Relaxed structures: Al0.8125Ga0.1875Sb/Al0.1875Ga0.8125Sb on AlSb(001)

Each layer is strained to the substrate's lattice, and an alloy is one quasirandom cell.

A superlattice of the two layers (Al23Ga25Sb48), relaxed in r2SCAN:
96
Lattice="8.7186 0 0 0 8.7186 0 0 0 36.6959" pbc="T T T"
Ga 4.362 4.362 0.771
Al 8.717 4.363 0.766
Al 4.361 8.716 0.773
Al 8.717 8.716 0.772
Sb 2.182 0 2.309
Sb 2.186 4.359 2.297
Sb 6.533 4.366 2.305
Sb 6.537 8.712 2.316
Al 2.184 2.184 3.843
Al 6.535 2.184 3.846
Al 2.183 6.534 3.84
Ga 6.534 6.534 3.843
Sb 0 2.181 5.377
Sb 4.359 2.187 5.388
Sb 4.366 6.533 5.381
Sb 8.712 6.538 5.371
Al 4.363 -0.001 6.919
Ga 4.362 4.362 6.915
Al 8.716 4.361 6.912
Al 8.716 8.717 6.915
Sb 2.186 4.361 8.446
Sb 6.533 4.359 8.449
Sb 6.538 0 8.46
Sb 2.181 8.717 8.456
Al 2.184 2.184 9.993
Al 6.534 2.184 9.994
Al 2.184 6.535 9.992
Al 6.535 6.535 9.993
Sb 4.361 2.186 11.541
Sb 8.717 2.182 11.53
Sb 0 6.537 11.526
Sb 4.359 6.533 11.537
Ga 4.362 4.362 13.071
Al 8.718 4.362 13.068
Al 4.361 8.716 13.075
Al 8.717 8.716 13.069
Sb 2.179 0 14.608
Sb 2.188 4.359 14.598
Sb 6.531 4.366 14.605
Sb 6.539 8.711 14.615
Al 2.184 2.184 16.142
Al 6.535 2.184 16.145
Al 2.183 6.534 16.139
Ga 6.534 6.533 16.143
Sb 0 2.19 17.675
Sb 4.359 2.18 17.684
Sb 4.366 6.538 17.677
Sb 8.711 6.529 17.668
Ga 4.362 4.361 19.203
Ga 8.716 4.362 19.205
Ga 4.362 8.717 19.204
Al 8.716 8.717 19.2
Sb 6.529 0 20.729
Sb 2.183 4.362 20.72
Sb 6.536 4.36 20.724
Sb 2.189 8.716 20.724
Ga 2.187 2.181 22.24
Ga 6.532 2.181 22.243
Ga 2.187 6.538 22.243
Ga 6.532 6.538 22.244
Sb 0.001 2.18 23.752
Sb 4.359 2.182 23.77
Sb 0 6.539 23.753
Sb 4.359 6.537 23.771
Al 0 0 25.284
Ga 4.359 0 25.289
Al 0 4.359 25.284
Ga 4.359 4.359 25.289
Sb 2.187 0 26.814
Sb 6.531 0 26.814
Sb 2.189 4.359 26.811
Sb 6.529 4.359 26.811
Ga 2.187 2.182 28.331
Ga 6.531 2.182 28.331
Ga 2.187 6.536 28.331
Ga 6.531 6.536 28.331
Sb 0 2.186 29.842
Sb 0 6.532 29.842
Sb 4.359 2.18 29.856
Sb 4.359 6.539 29.857
Al 0 0 31.372
Ga 4.359 0 31.373
Ga 0 4.359 31.365
Ga 4.359 4.359 31.371
Sb 2.19 0.001 32.899
Sb 6.529 0 32.898
Sb 2.179 4.359 32.888
Sb 6.539 4.359 32.886
Ga 2.184 2.184 34.414
Ga 6.534 2.184 34.411
Ga 2.184 6.535 34.41
Ga 6.534 6.534 34.41
Sb 4.362 2.189 35.941
Sb 8.716 2.179 35.931
Sb 0 6.54 35.926
Sb 4.36 6.529 35.936
